Relaxed surfaces of Bi3RuO7 (C2221)

Miller indices refer to the conventional cell with roughly a = 7.9 Å, b = 10.8 Å, c = 7.6 Å. A slab's termination, or an adsorbate's site, needn't be the most stable one. Unless it was free, the lattice is the bulk crystal's, which may come from another functional.

A (110) slab (36 Bi, 84 O and 12 Ru atoms), relaxed in r2SCAN+rVV10 with the first 54 atoms held:
132
Lattice="7.4837 0 0 0 13.1969 0 0 0 33.1504" pbc="T T F"
O 3.45 1.932 13.383
O 3.45 8.531 13.383
O 0.246 2.142 13.499
O 0.246 8.74 13.499
O 1.871 5.719 13.79
O 5.613 5.726 13.785
O 1.871 12.318 13.79
O 5.613 12.325 13.785
Bi 0 4.353 14.388
Bi 0 10.951 14.388
Bi 5.552 1.29 14.462
Bi 5.552 7.888 14.462
Bi 1.811 1.189 14.828
Bi 1.811 7.788 14.828
Bi 3.742 4.725 14.902
Bi 3.742 11.323 14.902
O 1.871 3.351 15.505
O 5.613 3.358 15.5
O 1.871 9.949 15.505
O 5.613 9.956 15.5
O 3.988 0.337 15.791
O 3.988 6.935 15.791
O 7.191 0.547 15.907
O 7.191 7.145 15.907
O 3.496 4.879 17.28
O 3.496 11.478 17.28
O 1.871 0.674 17.443
O 1.871 7.272 17.443
O 0.292 4.924 17.515
O 0.292 11.522 17.515
Ru 0 0.205 17.773
Ru 3.742 0.214 17.786
Bi 1.931 3.319 17.77
Bi 5.673 3.698 17.789
Ru 0 6.803 17.773
Ru 3.742 6.813 17.786
Bi 1.931 9.918 17.77
Bi 5.673 10.297 17.789
O 4.034 2.093 18.044
O 4.034 8.692 18.044
O 5.613 6.344 18.116
O 5.613 12.942 18.116
O 7.238 2.138 18.279
O 7.238 8.736 18.279
O 3.45 6.471 19.652
O 3.45 13.069 19.652
O 0.246 0.082 19.767
O 0.246 6.68 19.767
O 1.871 3.659 20.059
O 5.613 3.667 20.054
O 1.871 10.258 20.059
O 5.613 10.265 20.054
Bi 0 2.293 20.657
Bi 0 8.891 20.657
O 0.133 3.899 7.275
O 0.133 10.497 7.275
O 5.582 1.114 7.588
O 5.582 7.713 7.588
O 1.996 1.162 7.766
O 1.996 7.76 7.766
Bi 0.052 6.147 7.872
Bi 0.052 12.746 7.872
Bi 5.685 3.178 8.12
Bi 5.685 9.776 8.12
Bi 3.782 0.286 8.618
Bi 1.65 3.117 8.644
Bi 3.782 6.884 8.618
Bi 1.65 9.715 8.644
O 6.051 5.366 9.246
O 6.051 11.964 9.246
O 1.548 5.466 9.259
O 1.548 12.065 9.259
O 4.081 2.292 9.569
O 7.223 2.512 9.587
O 4.081 8.89 9.569
O 7.223 9.111 9.587
O 3.504 0.301 11.038
O 3.504 6.899 11.038
O 1.865 2.683 11.122
O 1.865 9.282 11.122
O 0.297 0.364 11.429
Bi 5.72 5.72 11.449
O 0.297 6.962 11.429
Bi 5.72 12.318 11.449
Ru 3.766 2.234 11.51
Bi 1.923 5.385 11.465
Ru 3.766 8.832 11.51
Bi 1.923 11.983 11.465
Ru 0.005 2.233 11.557
Ru 0.005 8.831 11.557
O 4.059 4.11 11.689
O 4.059 10.709 11.689
O 5.623 1.786 11.865
O 5.623 8.384 11.865
O 7.253 4.172 12.023
O 7.253 10.771 12.023
Bi 5.488 5.75 20.713
Bi 5.488 12.348 20.713
Bi 1.831 5.683 21.071
Bi 1.831 12.282 21.071
Bi 3.741 2.585 21.264
Bi 3.741 9.183 21.264
O 3.945 4.718 21.926
O 3.945 11.316 21.926
O 1.734 1.27 22.012
O 7.238 4.754 21.963
O 1.734 7.869 22.012
O 7.238 11.352 21.963
O 5.702 1.528 22.056
O 5.702 8.127 22.056
O 3.506 2.753 23.475
O 3.506 9.352 23.475
O 1.806 5.283 23.61
O 1.806 11.882 23.61
Ru 7.393 4.716 23.806
Ru 7.393 11.314 23.806
O 3.992 6.579 23.904
O 3.992 13.177 23.904
O 0.25 2.835 23.993
Ru 3.693 4.725 24.048
O 0.25 9.433 23.993
Ru 3.693 11.324 24.048
O 7.212 0.033 24.147
Bi 1.847 1.146 24.103
O 7.212 6.631 24.147
Bi 1.847 7.745 24.103
Bi 5.667 1.623 24.155
O 5.615 4.301 24.219
Bi 5.667 8.221 24.155
O 5.615 10.899 24.219
O 3.295 4.332 25.649
O 3.295 10.931 25.649
